Relaxed structures from a DFT study of interstitial H in a stack of amorphous HfO2 and amorphous SiO2 between TiN(001) electrodes with 1.7 more O per nm²

They can include metastable forms and reference structures, such as a clean host or a free molecule. Learned potentials proposed many of the starting structures, and made any amorphous part.

A periodic cell (HHf35N65O122Si24Ti65), relaxed in r2SCAN:
312
Lattice="10.79 0 0 0 10.79 0 -0.2897 2.055 31.5144" pbc="T T T"
N 1.422 3.582 -0.001
N 5.532 4.406 0.023
Ti 9.247 7.275 0.048
N 0.573 7.707 0.019
N 8.842 9.413 0.048
N 2.227 10.214 0.01
N 6.377 0.283 0.053
N 3.925 1.935 0.057
N 8.046 2.739 0.104
N 9.696 5.263 0.07
Ti 0.998 5.679 0.146
Ti 5.127 6.487 0.148
N 7.186 6.872 0.052
Ti 2.63 8.128 0.144
N 4.683 8.542 0.059
Ti 4.303 10.619 0.084
Ti 5.955 2.325 0.171
Ti 3.479 4.005 0.15
N 8.467 0.684 2.104
Ti 10.543 1.093 2.084
N 1.806 1.504 2.087
Ti 3.853 1.896 2.137
N 5.969 2.33 2.135
Ti 8.099 2.736 2.124
N 10.124 3.161 2.086
Ti 1.373 3.526 2.137
N 3.472 3.991 2.127
N 7.624 4.815 2.113
Ti 9.66 5.222 2.145
N 0.974 5.654 2.116
Ti 3.054 6.068 2.137
N 5.133 6.488 2.127
Ti 7.217 6.907 2.126
N 9.277 7.321 2.103
Ti 0.535 7.768 2.137
N 2.631 8.157 2.123
N 6.8 8.978 2.103
Ti 8.863 9.419 2.122
N 0.145 9.817 2.075
Ti 2.2 10.264 2.11
N 4.304 10.637 2.126
Ti 6.401 0.256 2.15
Ti 5.589 4.414 2.169
Ti 4.734 8.581 2.157
N 10.531 1.096 4.241
Ti 5.965 2.323 4.232
N 1.388 3.576 4.236
Ti 3.458 3.991 4.232
N 5.55 4.41 4.246
N 9.693 5.236 4.24
Ti 0.987 5.665 4.229
Ti 5.129 6.489 4.22
Ti 9.281 7.316 4.217
N 0.567 7.741 4.234
Ti 2.635 8.152 4.239
N 4.726 8.564 4.247
Ti 6.808 8.987 4.247
N 8.871 9.398 4.23
Ti 4.299 10.644 4.247
Ti 8.456 0.682 4.297
Ti 1.814 1.504 4.304
N 3.877 1.92 4.262
N 8.042 2.748 4.253
Ti 10.109 3.158 4.27
Ti 7.628 4.816 4.279
N 3.055 6.074 4.254
N 7.211 6.898 4.252
Ti 0.153 9.818 4.255
N 2.223 10.231 4.26
N 6.387 11.046 4.25
Ti 1.358 3.59 6.35
N 3.457 4.002 6.333
Ti 5.55 4.416 6.319
Ti 9.683 5.247 6.321
N 5.139 6.488 6.332
Ti 0.566 7.744 6.334
N 2.65 8.154 6.347
Ti 4.74 8.56 6.332
Ti 8.887 9.384 6.335
N 8.454 0.673 6.381
Ti 10.529 1.081 6.378
N 1.801 1.51 6.388
Ti 3.877 1.933 6.42
N 5.957 2.329 6.351
Ti 8.027 2.756 6.399
N 10.096 3.164 6.392
N 7.619 4.822 6.369
N 0.976 5.666 6.354
Ti 3.078 6.08 6.392
Ti 7.2 6.896 6.4
N 9.287 7.314 6.367
N 6.81 8.976 6.393
N 0.155 9.811 6.375
Ti 2.22 10.219 6.415
N 4.306 10.635 6.375
Ti 6.389 11.03 6.35
Ti 8.427 0.637 8.445
Ti 1.748 1.564 8.441
Ti 5.933 2.337 8.43
Ti 10.107 3.213 8.449
Ti 3.444 4.02 8.378
N 5.521 4.415 8.371
N 9.696 5.234 8.412
Ti 0.913 5.688 8.435
Ti 5.165 6.498 8.403
N 0.573 7.741 8.442
Ti 2.665 8.153 8.422
N 4.765 8.573 8.407
N 8.892 9.379 8.415
Ti 4.369 10.571 8.389
N 3.855 1.915 8.543
N 1.35 3.616 8.459
Ti 7.613 4.782 8.45
N 3.067 6.078 8.529
N 7.228 6.893 8.546
Ti 9.337 7.308 8.476
Ti 6.841 9.028 8.534
Ti 0.125 9.748 8.461
N 6.371 11.039 8.475
N 10.528 1.096 8.557
N 8.017 2.737 8.611
N 2.267 10.223 8.711
O 2.903 8.068 10.447
O 5.833 2.475 10.477
O 7.58 4.761 10.501
O 5.19 6.447 10.533
O 9.235 7.107 10.538
O 0.194 9.89 10.484
O 8.516 11.468 10.492
O 1.668 1.904 10.601
O 3.13 4.017 10.569
O 1.013 5.803 10.568
O 7.146 8.897 10.607
Hf 3.855 2.092 10.69
O 10.085 3.038 10.686
Hf 3.26 6.106 10.686
Hf 7.18 6.786 10.728
Hf 7.775 2.761 10.921
Hf 2.156 9.791 11.038
Hf 10.591 0.993 11.094
O 3.965 10.834 11.22
Hf 1.026 3.934 11.388
Hf 10.483 7.059 12.032
Hf 7.907 10.133 12.031
O 1.381 8.177 12.393
O 6.815 1.132 12.477
O 1.315 11.089 12.502
O 10.489 5.037 12.625
O 2.634 5.505 12.626
O 9.434 1.091 12.727
O 3.865 2.145 12.747
O 9.371 8.803 12.743
O 7.972 3.469 12.847
O 7.153 6.659 12.842
O 6.107 9.505 12.938
O 5.093 4.47 13.155
Hf 4.925 11.185 13.194
O 1.396 3.144 13.441
Hf 6.848 4.836 13.812
Hf 2.311 7.167 13.844
O 4.163 7.711 13.85
Hf 3.386 3.912 13.968
Hf 8.047 1.75 14.093
O 10.495 6.973 14.186
Hf 6.126 7.91 14.179
Hf 1.83 1.058 14.3
O 3.348 10.379 14.275
O 8.217 10.402 14.403
Hf 10.643 4.731 14.615
Hf 9.816 8.984 14.754
O 5.948 11.637 14.94
O 1.796 5.483 15.037
O 0.204 10.728 15.002
O 3.509 2.096 15.097
O 9.672 2.939 15.054
O 6.769 3.238 15.179
O 6.066 6.163 15.227
O 1.731 8.383 15.388
O 8.553 5.195 15.479
O 8.001 8.119 15.469
O 4.206 4.265 15.82
O 5.523 9.088 15.784
Hf 3.531 9.217 16.093
O 8.188 1.458 16.237
O 1.264 2.028 16.219
Hf 5.108 2.298 16.266
Hf 7.129 10.323 16.262
O 3.479 7.05 16.518
Hf 10.247 1.124 16.553
O -0.052 5.322 16.744
O 10.317 7.902 16.695
Hf 8.211 3.51 16.767
Hf 1.401 6.816 16.81
Hf 5.004 5.74 16.866
Hf 8.626 6.721 16.897
O 9.181 10.108 16.934
O 3.122 10.878 16.963
O 6.223 3.917 17.52
O 6.083 11.605 17.529
O 9.87 2.784 17.733
O 6.726 6.786 17.703
Hf 2.234 1.592 17.977
O 4.092 2.562 18.111
O 0.501 11.076 18.117
O 1.474 8.467 18.181
O 6.99 9.36 18.158
O 8.666 4.98 18.264
Hf 10.307 9.225 18.395
O 4.141 9.001 18.525
Hf 0.061 4.308 18.592
O 1.604 5.795 18.623
O 4.47 6.238 18.765
O 9.135 7.474 18.984
O 1.486 3.119 19.073
Hf 5.744 7.957 19.062
O 7.527 2.145 19.191
Hf 5.808 3.096 19.318
Hf 7.028 11.012 19.335
Hf 2.523 9.191 19.706
O 9.001 10.342 19.919
O 2.72 11.331 19.87
Hf 2.941 5.75 20.108
Hf 8.407 5.944 20.12
O 5.321 12.024 20.143
O 0.454 9.312 20.377
O 10.151 4.799 20.544
O 7.028 4.34 20.564
O 4.57 4.504 20.631
O 6.304 6.698 20.63
O 6.299 9.403 20.614
O 3.062 7.602 20.7
Si 3.913 11.717 20.891
Si 10.015 10.04 21.176
Si 5.873 5.257 21.285
O 1.718 5.143 21.571
O 4.131 10.274 21.642
O 3.727 2.162 21.916
Si 0.288 4.548 21.948
O 10.568 11.332 21.935
O 8.408 6.246 22.044
Si 5.679 9.836 22.039
O 0.378 2.976 22.278
O 9.312 9.064 22.267
O 6.52 11.15 22.508
O 5.736 5.224 22.878
Si 0.441 1.553 22.996
O 5.649 8.755 23.225
O 10.358 5.181 23.254
O 1.972 11.904 23.332
Si 3.354 1.921 23.503
O 6.561 2.825 23.473
Si 8.921 5.896 23.52
O 0.665 8.466 23.622
Si 9.836 8.65 23.758
Si 6.218 12.075 23.827
O 3.207 9.217 24.044
Si 6.397 4.33 24.077
O 4.617 11.897 24.126
O 7.861 4.972 24.345
O 9.137 7.3 24.288
O 3.167 3.23 24.427
O 10.493 12.224 24.427
Si 4.636 8.581 24.476
Si 1.776 8.899 24.725
O 4.36 7.022 24.805
O 9.551 9.82 24.828
O 7.094 11.53 25.029
O 5.398 4.247 25.356
Si -0.216 10.933 25.428
O 1.249 10.231 25.455
Si 3.839 3.919 25.755
O 1.99 7.684 25.781
O 5.175 9.215 25.868
O 2.998 5.256 26.091
Si 3.325 6.809 26.061
Si 7.168 11.633 26.649
O 10.243 11.363 26.913
O 7.898 2.244 26.956
O 3.695 3.078 27.112
O 7.881 10.242 27.104
O 5.644 11.766 27.185
O 4.047 7.396 27.4
Si 4.947 8.757 27.436
O 8.251 4.838 27.596
O 8.717 7.542 27.645
O 1.682 12.366 27.752
O 10.199 3 27.876
Si 8.599 3.29 27.998
Si 7.928 8.922 28.058
Si 0.086 12.327 28.065
O 6.357 8.512 28.16
O 4.193 9.924 28.283
Si 2.818 2.539 28.384
Si 8.571 6.142 28.549
Si 5.028 11.309 28.616
H 9.27 10.312 29.228
O 3.958 12.424 29.212
O 2.096 3.541 29.395
O 8.773 9.472 29.388
O 8.071 2.93 29.473
O 9.828 5.657 29.454
O 10.518 11.659 29.47
O 7.366 6.548 29.553
O 6.27 11.075 29.574
Ti 8.143 2.765 31.303
Ti 1.603 3.57 31.267
Ti 9.888 5.276 31.302
Ti 7.293 6.84 31.377
Ti -0.146 11.849 31.392
N 10.27 3.169 31.495
N 2.766 8.125 31.503
Ti 6.506 11.066 31.45

A periodic cell (HHf35N65O122Si24Ti65), relaxed in r2SCAN:
312
Lattice="10.79 0 0 0 10.79 0 -0.2897 2.055 31.5144" pbc="T T T"
N 6.364 0.298 0.05
N 5.518 4.406 0.027
N 0.577 7.707 0.009
N 4.677 8.54 0.049
N 2.241 10.221 0.018
N 3.919 1.944 0.065
N 8.044 2.74 0.099
N 9.696 5.264 0.066
Ti 1.016 5.688 0.142
N 7.166 6.86 0.07
Ti 4.277 10.642 0.089
Ti 5.939 2.328 0.175
Ti 3.479 4.007 0.152
Ti 5.115 6.462 0.153
Ti 2.668 8.12 0.151
Ti 6.403 0.259 2.14
N 8.467 0.683 2.079
Ti 10.543 1.095 2.07
N 1.804 1.509 2.091
Ti 3.849 1.91 2.147
N 5.966 2.332 2.138
Ti 8.094 2.744 2.142
N 10.119 3.171 2.089
Ti 1.373 3.532 2.141
N 3.468 3.995 2.133
N 7.623 4.815 2.11
Ti 9.667 5.239 2.144
N 0.971 5.659 2.114
Ti 3.045 6.06 2.139
N 5.134 6.489 2.13
Ti 7.238 6.911 2.12
N 9.275 7.324 2.068
Ti 0.511 7.766 2.127
N 2.631 8.155 2.123
N 6.799 8.98 2.091
Ti 8.862 9.403 2.118
N 0.145 9.819 2.056
Ti 2.203 10.272 2.128
N 4.302 10.641 2.13
Ti 5.578 4.415 2.176
Ti 4.738 8.579 2.165
N 10.53 1.098 4.232
Ti 5.969 2.323 4.23
N 1.388 3.581 4.236
Ti 3.459 3.997 4.232
N 5.548 4.41 4.248
N 9.691 5.243 4.233
Ti 0.985 5.672 4.214
Ti 5.125 6.492 4.225
N 7.212 6.901 4.243
N 0.564 7.744 4.221
Ti 2.639 8.153 4.235
Ti 6.8 8.988 4.213
N 8.871 9.397 4.191
Ti 0.16 9.821 4.232
Ti 4.294 10.644 4.247
N 6.386 11.048 4.243
Ti 8.46 0.688 4.285
Ti 1.806 1.506 4.304
N 3.875 1.923 4.264
N 8.041 2.75 4.252
Ti 10.104 3.163 4.273
Ti 7.628 4.818 4.269
N 3.054 6.076 4.255
Ti 9.28 7.314 4.251
N 4.723 8.565 4.25
N 2.223 10.234 4.262
N 5.958 2.33 6.348
Ti 1.362 3.591 6.346
N 3.457 4.005 6.332
Ti 5.546 4.418 6.319
Ti 9.687 5.251 6.317
N 5.139 6.491 6.329
Ti 0.564 7.75 6.322
N 2.65 8.157 6.343
Ti 4.745 8.562 6.331
Ti 8.881 9.386 6.314
Ti 6.39 11.029 6.348
N 8.455 0.676 6.37
Ti 10.53 1.081 6.372
N 1.799 1.513 6.386
Ti 3.876 1.936 6.416
Ti 8.024 2.758 6.387
N 10.096 3.165 6.389
N 7.618 4.824 6.366
N 0.975 5.67 6.351
Ti 3.074 6.081 6.395
Ti 7.199 6.9 6.388
N 9.286 7.316 6.368
N 6.81 8.979 6.383
N 0.154 9.813 6.367
Ti 2.223 10.224 6.407
N 4.306 10.637 6.372
Ti 8.427 0.638 8.435
Ti 1.749 1.563 8.438
Ti 5.934 2.341 8.425
Ti 10.106 3.22 8.441
Ti 3.442 4.025 8.378
N 5.522 4.417 8.37
Ti 7.61 4.781 8.448
N 9.697 5.236 8.408
Ti 0.92 5.691 8.436
Ti 5.163 6.503 8.398
N 0.575 7.745 8.433
Ti 2.659 8.154 8.418
N 4.769 8.576 8.405
N 8.892 9.384 8.396
Ti 4.372 10.571 8.386
N 3.856 1.918 8.54
N 1.35 3.62 8.455
N 3.066 6.082 8.53
N 7.227 6.896 8.54
Ti 9.34 7.309 8.459
Ti 6.838 9.032 8.539
Ti 0.125 9.755 8.458
N 6.372 11.04 8.471
N 10.528 1.096 8.551
N 8.018 2.74 8.603
N 2.265 10.226 8.7
O 2.902 8.072 10.443
O 5.836 2.475 10.472
O 7.581 4.763 10.496
O 5.192 6.452 10.529
O 9.236 7.11 10.53
O 0.195 9.89 10.477
O 8.516 11.471 10.484
O 1.669 1.904 10.596
O 3.129 4.019 10.567
O 1.014 5.806 10.565
O 7.149 8.902 10.598
Hf 3.856 2.094 10.686
O 10.086 3.04 10.682
Hf 3.262 6.11 10.684
Hf 7.183 6.788 10.724
Hf 7.776 2.761 10.919
Hf 2.157 9.793 11.038
Hf 10.591 0.995 11.088
O 3.964 10.836 11.213
Hf 1.027 3.935 11.386
Hf 10.484 7.062 12.027
Hf 7.908 10.137 12.028
O 1.382 8.18 12.39
O 6.818 1.135 12.473
O 1.313 11.09 12.499
O 10.492 5.04 12.622
O 2.636 5.51 12.625
O 9.433 1.091 12.72
O 3.875 2.149 12.741
O 9.372 8.807 12.739
O 7.973 3.472 12.841
O 7.154 6.663 12.836
O 6.109 9.507 12.931
O 5.095 4.475 13.148
Hf 4.927 11.189 13.194
O 1.404 3.142 13.433
Hf 6.849 4.84 13.808
Hf 2.312 7.17 13.844
O 4.164 7.717 13.851
Hf 3.39 3.913 13.963
Hf 8.051 1.753 14.091
O 10.495 6.978 14.181
Hf 6.13 7.915 14.179
Hf 1.829 1.061 14.299
O 3.347 10.381 14.27
O 8.218 10.404 14.402
Hf 10.64 4.744 14.616
Hf 9.815 8.986 14.752
O 5.95 11.639 14.938
O 9.675 2.947 15.047
O 1.795 5.487 15.036
O 0.201 10.73 15
O 3.511 2.098 15.091
O 6.772 3.242 15.173
O 6.065 6.166 15.221
O 1.733 8.385 15.389
O 8.555 5.202 15.477
O 8.004 8.12 15.468
O 4.209 4.266 15.816
O 5.527 9.094 15.78
Hf 3.536 9.218 16.088
O 8.193 1.463 16.231
O 1.268 2.023 16.22
Hf 5.11 2.3 16.265
Hf 7.131 10.329 16.267
O 3.482 7.053 16.519
Hf 10.25 1.124 16.558
O -0.051 5.33 16.746
O 10.32 7.91 16.695
Hf 8.216 3.516 16.76
Hf 1.404 6.821 16.816
Hf 5.007 5.741 16.866
Hf 8.63 6.726 16.903
O 9.179 10.113 16.944
O 3.13 10.878 16.96
O 6.228 3.914 17.517
O 6.089 11.612 17.532
O 9.872 2.788 17.728
O 6.725 6.789 17.699
Hf 2.24 1.587 17.982
O 4.094 2.561 18.108
O 0.504 11.075 18.119
O 1.473 8.465 18.194
O 6.986 9.361 18.161
O 8.668 4.981 18.262
Hf 10.308 9.228 18.405
O 4.14 8.999 18.536
Hf 0.064 4.308 18.595
O 1.61 5.79 18.623
O 4.473 6.234 18.764
O 9.135 7.472 18.985
O 1.487 3.115 19.07
Hf 5.744 7.953 19.068
O 7.533 2.136 19.203
Hf 5.815 3.088 19.317
Hf 7.03 11.006 19.345
Hf 2.526 9.186 19.722
O 9.003 10.342 19.928
O 2.723 11.33 19.875
Hf 2.946 5.741 20.11
Hf 8.411 5.939 20.125
O 5.321 12.021 20.148
O 0.452 9.313 20.388
O 10.155 4.79 20.547
O 7.035 4.333 20.561
O 4.577 4.494 20.628
O 6.307 6.688 20.631
O 6.3 9.396 20.623
O 3.064 7.591 20.706
Si 3.914 11.712 20.901
Si 10.014 10.042 21.19
Si 5.879 5.246 21.285
O 1.723 5.129 21.568
O 4.131 10.265 21.643
O 3.731 2.151 21.933
O 10.569 11.335 21.947
Si 0.293 4.541 21.955
O 8.414 6.246 22.045
Si 5.679 9.828 22.05
O 0.381 2.973 22.302
O 9.298 9.077 22.281
O 6.522 11.141 22.52
O 5.748 5.202 22.876
Si 0.441 1.548 23.019
O 5.641 8.749 23.236
O 10.368 5.191 23.254
O 1.974 11.898 23.35
Si 3.361 1.905 23.522
O 6.572 2.803 23.509
Si 8.929 5.898 23.523
O 0.653 8.483 23.618
Si 9.824 8.659 23.772
Si 6.226 12.052 23.853
O 3.196 9.213 24.044
Si 6.411 4.32 24.085
O 4.622 11.873 24.138
O 7.875 4.964 24.342
O 9.134 7.302 24.291
O 10.493 12.214 24.449
O 3.185 3.211 24.451
Si 4.623 8.579 24.485
Si 1.764 8.897 24.727
O 4.345 7.019 24.808
O 9.544 9.819 24.853
O 7.095 11.489 25.052
O 5.409 4.268 25.36
O 1.245 10.223 25.473
Si -0.219 10.927 25.458
Si 3.857 3.928 25.764
O 1.967 7.669 25.768
O 5.149 9.211 25.88
O 2.984 5.248 26.081
Si 3.304 6.803 26.058
Si 7.168 11.591 26.677
O 10.254 11.36 26.947
O 7.885 2.216 26.97
O 3.754 3.118 27.144
O 7.874 10.219 27.165
O 5.635 11.745 27.192
O 4.01 7.391 27.403
Si 4.927 8.742 27.447
O 8.218 4.814 27.599
O 8.676 7.511 27.629
O 1.703 12.43 27.669
O 10.194 3.019 27.834
Si 8.593 3.273 27.988
Si 0.119 12.367 28.043
Si 7.914 8.895 28.133
O 6.325 8.481 28.169
O 4.177 9.913 28.301
Si 2.835 2.556 28.372
Si 8.536 6.13 28.535
Si 5.016 11.297 28.62
O 3.941 12.414 29.214
O 2.099 3.54 29.396
O 9.803 5.653 29.447
O 8.106 2.904 29.482
O 8.666 9.306 29.495
O -0.124 11.802 29.511
O 7.33 6.492 29.559
O 6.257 11.081 29.587
H 8.566 11.439 30.418
Ti 8.127 2.869 31.319
Ti 1.595 3.601 31.255
Ti 9.893 5.285 31.276
Ti 8.951 9.237 31.33
Ti 7.268 6.821 31.372
N 8.554 11.462 31.446
Ti -0.009 11.856 31.375
N 10.282 3.2 31.508
N 1.137 5.641 31.506
N 2.765 8.121 31.501
Ti 6.373 11.045 31.479

A periodic cell (HHf35N65O122Si24Ti65), relaxed in r2SCAN:
312
Lattice="10.79 0 0 0 10.79 0 -0.2897 2.055 31.5144" pbc="T T T"
N 1.414 3.588 0.003
N 5.521 4.413 0.027
N 0.56 7.717 0.013
Ti 0.142 9.806 0.032
N 2.222 10.217 0.001
N 6.369 0.291 0.061
N 3.917 1.942 0.06
N 8.038 2.738 0.113
N 9.68 5.279 0.078
Ti 0.986 5.694 0.142
N 7.176 6.875 0.061
Ti 2.629 8.135 0.146
N 4.671 8.548 0.064
N 8.834 9.422 0.057
Ti 4.283 10.622 0.087
Ti 5.947 2.328 0.175
Ti 3.471 4.011 0.152
Ti 5.111 6.492 0.151
N 8.457 0.689 2.112
Ti 10.532 1.105 2.092
N 1.798 1.51 2.089
Ti 3.844 1.905 2.14
N 5.96 2.336 2.138
Ti 8.089 2.745 2.13
N 10.113 3.174 2.088
Ti 1.364 3.534 2.138
N 3.463 3.998 2.129
N 7.615 4.821 2.115
Ti 9.651 5.235 2.14
N 0.964 5.661 2.116
Ti 3.044 6.074 2.135
N 5.127 6.494 2.129
Ti 7.222 6.914 2.131
N 9.267 7.327 2.093
Ti 0.511 7.761 2.134
N 2.62 8.161 2.123
N 6.789 8.983 2.105
Ti 8.846 9.416 2.12
N 0.136 9.824 2.095
Ti 2.2 10.272 2.11
N 4.298 10.643 2.131
Ti 6.394 0.262 2.157
Ti 5.58 4.421 2.171
Ti 4.726 8.585 2.16
N 10.523 1.103 4.247
Ti 5.958 2.329 4.235
N 1.38 3.582 4.237
Ti 3.452 3.998 4.232
N 5.542 4.415 4.248
N 9.684 5.246 4.237
Ti 0.979 5.67 4.224
Ti 5.118 6.494 4.224
N 0.557 7.743 4.234
Ti 2.626 8.156 4.247
N 4.717 8.569 4.249
Ti 6.801 8.991 4.242
N 8.861 9.401 4.232
Ti 0.143 9.823 4.214
Ti 8.449 0.688 4.308
Ti 1.805 1.508 4.307
N 3.869 1.925 4.263
N 8.034 2.753 4.256
Ti 10.099 3.164 4.273
Ti 7.62 4.823 4.281
N 3.046 6.08 4.255
N 7.205 6.904 4.251
Ti 9.276 7.321 4.261
N 2.217 10.236 4.263
Ti 4.288 10.648 4.251
N 6.379 11.051 4.254
Ti 1.352 3.594 6.349
N 3.45 4.006 6.333
Ti 5.54 4.421 6.322
Ti 9.68 5.251 6.324
N 5.131 6.492 6.332
Ti 0.561 7.75 6.334
N 2.643 8.158 6.349
Ti 4.733 8.565 6.335
Ti 8.879 9.39 6.341
Ti 6.378 11.032 6.349
N 8.447 0.677 6.384
Ti 10.526 1.085 6.381
N 1.794 1.515 6.388
Ti 3.87 1.936 6.421
N 5.95 2.333 6.354
Ti 8.02 2.76 6.399
N 10.09 3.168 6.393
N 7.612 4.826 6.372
N 0.968 5.671 6.353
Ti 3.068 6.082 6.395
Ti 7.19 6.9 6.393
N 9.28 7.319 6.376
N 6.803 8.98 6.397
N 0.148 9.816 6.368
Ti 2.212 10.225 6.423
N 4.298 10.639 6.375
Ti 8.424 0.638 8.443
Ti 1.74 1.563 8.441
Ti 5.927 2.344 8.431
Ti 10.099 3.223 8.45
Ti 3.439 4.021 8.379
N 5.515 4.418 8.375
N 9.691 5.236 8.415
Ti 0.913 5.691 8.438
Ti 5.156 6.502 8.402
N 0.569 7.746 8.442
Ti 2.651 8.158 8.419
N 4.761 8.577 8.409
N 8.887 9.384 8.419
Ti 4.362 10.575 8.391
N 3.849 1.919 8.545
N 1.343 3.621 8.459
Ti 7.603 4.781 8.451
N 3.061 6.082 8.53
N 7.22 6.896 8.545
Ti 9.334 7.314 8.465
Ti 6.832 9.033 8.542
Ti 0.122 9.753 8.47
N 6.365 11.041 8.474
N 10.522 1.097 8.558
N 8.011 2.741 8.613
N 2.258 10.228 8.712
O 2.899 8.071 10.444
O 5.828 2.475 10.48
O 7.574 4.763 10.502
O 5.187 6.45 10.534
O 9.229 7.107 10.538
O 0.186 9.892 10.489
O 8.511 11.471 10.493
O 1.662 1.909 10.601
O 3.126 4.02 10.567
O 1.007 5.806 10.568
O 7.142 8.899 10.606
Hf 3.849 2.094 10.691
O 10.081 3.041 10.687
Hf 3.257 6.109 10.683
Hf 7.177 6.786 10.728
Hf 7.77 2.762 10.92
Hf 2.153 9.792 11.037
Hf 10.587 0.997 11.094
O 3.962 10.835 11.219
Hf 1.024 3.936 11.386
Hf 10.481 7.058 12.028
Hf 7.906 10.133 12.032
O 1.378 8.182 12.388
O 6.812 1.131 12.478
O 1.314 11.094 12.501
O 10.483 5.035 12.622
O 2.631 5.504 12.622
O 9.432 1.085 12.728
O 3.851 2.143 12.749
O 9.368 8.799 12.744
O 7.972 3.466 12.846
O 7.151 6.655 12.841
O 6.105 9.504 12.937
O 5.093 4.466 13.162
Hf 4.923 11.185 13.193
O 1.387 3.152 13.451
Hf 6.851 4.833 13.814
Hf 2.308 7.167 13.836
O 4.163 7.706 13.847
Hf 3.384 3.915 13.975
Hf 8.046 1.745 14.093
O 10.511 6.971 14.182
Hf 6.125 7.907 14.177
Hf 1.835 1.055 14.299
O 3.349 10.376 14.277
O 8.217 10.398 14.401
Hf -0.134 4.715 14.608
Hf 9.819 8.979 14.752
O 5.949 11.633 14.941
O 1.81 5.477 15.032
O 0.211 10.721 14.999
O 3.512 2.096 15.099
O 9.675 2.93 15.053
O 6.773 3.234 15.18
O 6.072 6.162 15.229
O 1.738 8.377 15.386
O 8.557 5.187 15.478
O 8.004 8.113 15.466
O 4.21 4.261 15.826
O 5.526 9.084 15.782
Hf 3.535 9.209 16.098
O 8.192 1.451 16.237
O 1.268 2.022 16.218
Hf 5.112 2.294 16.267
Hf 7.131 10.318 16.261
O 3.486 7.044 16.52
Hf 10.252 1.117 16.551
O -0.038 5.305 16.735
O 10.323 7.888 16.69
Hf 8.217 3.504 16.766
Hf 1.41 6.804 16.802
Hf 5.012 5.736 16.869
Hf 8.627 6.715 16.892
O 9.19 10.097 16.923
O 3.126 10.872 16.967
O 6.229 3.912 17.521
O 6.088 11.6 17.53
O 9.875 2.776 17.732
O 6.733 6.781 17.708
Hf 2.239 1.587 17.977
O 4.097 2.555 18.113
O 0.506 11.069 18.114
O 1.487 8.465 18.164
O 6.998 9.355 18.158
O 8.674 4.974 18.259
Hf 10.316 9.213 18.384
O 4.153 8.996 18.517
Hf 0.067 4.302 18.586
O 1.609 5.793 18.62
O 4.479 6.235 18.766
O 9.141 7.467 18.98
O 1.494 3.116 19.071
Hf 5.752 7.952 19.067
O 7.534 2.14 19.191
Hf 5.813 3.089 19.319
Hf 7.037 11.007 19.335
Hf 2.533 9.187 19.692
O 9.011 10.33 19.911
O 2.73 11.325 19.872
Hf 2.947 5.749 20.105
Hf 8.412 5.938 20.116
O 5.332 12.016 20.145
O 0.465 9.29 20.359
O 10.158 4.796 20.535
O 7.032 4.335 20.561
O 4.574 4.501 20.632
O 6.31 6.693 20.636
O 6.308 9.401 20.62
O 3.072 7.603 20.692
Si 3.923 11.71 20.894
Si 10.03 10.02 21.16
Si 5.878 5.25 21.287
O 1.72 5.153 21.57
O 4.142 10.272 21.65
O 3.742 2.16 21.915
Si 0.296 4.54 21.936
O -0.191 11.312 21.908
O 8.415 6.228 22.043
Si 5.69 9.832 22.047
O 0.405 2.963 22.237
O 9.337 9.04 22.252
O 6.53 11.143 22.525
O 5.742 5.208 22.881
Si 0.461 1.544 22.961
O 5.66 8.748 23.231
O 10.356 5.142 23.251
O 1.987 11.901 23.327
Si 3.367 1.923 23.502
O 6.58 2.814 23.488
Si 8.929 5.875 23.519
O 0.687 8.455 23.627
Si 9.855 8.628 23.745
Si 6.232 12.067 23.847
Si 6.402 4.32 24.085
O 3.227 9.223 24.065
O 4.627 11.905 24.137
O 9.164 7.28 24.28
O 3.166 3.237 24.418
O 7.863 4.969 24.354
O 10.491 12.218 24.381
Si 4.657 8.582 24.491
Si 1.792 8.897 24.734
O 4.373 7.023 24.817
O 9.55 9.809 24.8
O 7.104 11.519 25.051
O 5.398 4.234 25.362
O 1.244 10.233 25.446
Si -0.221 10.928 25.378
Si 3.835 3.917 25.754
O 2.009 7.692 25.8
O 5.205 9.211 25.88
O 3.012 5.261 26.105
Si 3.345 6.814 26.079
Si 7.185 11.63 26.674
O 10.232 11.398 26.851
O 7.912 2.255 26.957
O 3.657 3.056 27.095
O 7.9 10.26 27.161
O 5.657 11.787 27.2
O 4.072 7.399 27.413
Si 4.977 8.761 27.453
O 8.259 4.85 27.597
O 8.716 7.557 27.669
O 1.667 12.343 27.811
O 10.197 3.006 27.919
Si 8.585 3.305 28.007
Si 0.07 12.334 28.001
O 6.37 8.534 28.198
Si 7.96 8.952 28.157
O 4.196 9.935 28.275
Si 2.813 2.545 28.399
Si 8.566 6.161 28.555
Si 5.029 11.316 28.619
O 3.957 12.433 29.216
H 9.819 10.804 29.298
O 2.09 3.556 29.394
O 10.45 11.573 29.399
O 8.058 2.934 29.476
O 9.815 5.66 29.468
O 8.774 9.44 29.468
O 7.344 6.519 29.561
O 6.258 11.086 29.59
Ti 8.134 2.775 31.307
Ti 1.595 3.583 31.277
Ti 9.879 5.265 31.307
Ti 7.279 6.844 31.373
Ti 8.936 9.332 31.4
N 10.259 3.181 31.489
N 2.756 8.132 31.502
Ti 6.5 11.077 31.459
